Relaxed surfaces of ZnFe2O4 (Fd-3m)

Miller indices refer to the conventional cell with roughly a = 8.5 Å. A slab's termination, or an adsorbate's site, needn't be the most stable one. Unless it was free, the lattice is the bulk crystal's, which may come from another functional.

A (100) slab (16 Fe, 32 O and 8 Zn atoms), relaxed in r2SCAN+U with the first 28 atoms held:
56
Lattice="5.9703 0 0 0 5.9703 0 0 0 30.0916" pbc="T T F"
Zn 4.478 2.985 11.3
O 1.493 1.374 12.267
O 1.493 4.597 12.267
Fe 0 0 12.36
Fe 2.985 0 12.36
O 4.478 1.376 12.441
O 4.478 4.594 12.441
Zn 1.493 2.985 13.415
O 3.102 0 14.388
O 5.854 0 14.388
Fe 4.478 1.493 14.47
Fe 4.478 4.478 14.47
O 3.104 2.985 14.562
O 5.851 2.985 14.562
Zn 1.493 0 15.529
O 4.478 1.611 16.497
O 4.478 4.359 16.497
Fe 0 2.985 16.589
Fe 2.985 2.985 16.589
O 1.493 1.609 16.67
O 1.493 4.361 16.67
Zn 4.478 0 17.644
O 0.117 2.985 18.618
O 2.869 2.985 18.618
Fe 1.493 1.492 18.699
Fe 1.493 4.478 18.699
O 0.119 0 18.792
O 2.866 0 18.792
Zn 1.493 0 7.799
O 4.478 1.63 8.026
O 4.478 4.34 8.026
O 1.493 1.734 8.062
O 1.493 4.236 8.062
Fe 3.106 2.985 8.184
Fe 5.849 2.985 8.184
Zn 4.478 0 9.1
O 0.133 2.985 10.202
O 2.852 2.985 10.202
O 0.145 0 10.26
O 2.84 0 10.26
Fe 1.493 1.529 10.289
Fe 1.493 4.442 10.289
Zn 4.478 2.985 19.744
O 1.493 1.386 20.726
O 1.493 4.584 20.726
O 4.478 1.372 20.823
O 4.478 4.599 20.823
Fe 0.028 0 20.856
Fe 2.957 0 20.856
Zn 1.493 2.985 21.994
O 3.237 0 22.824
O 5.719 0 22.824
Fe 4.478 1.529 22.796
Fe 4.478 4.442 22.796
O 3.211 2.985 22.93
O 5.745 2.985 22.93
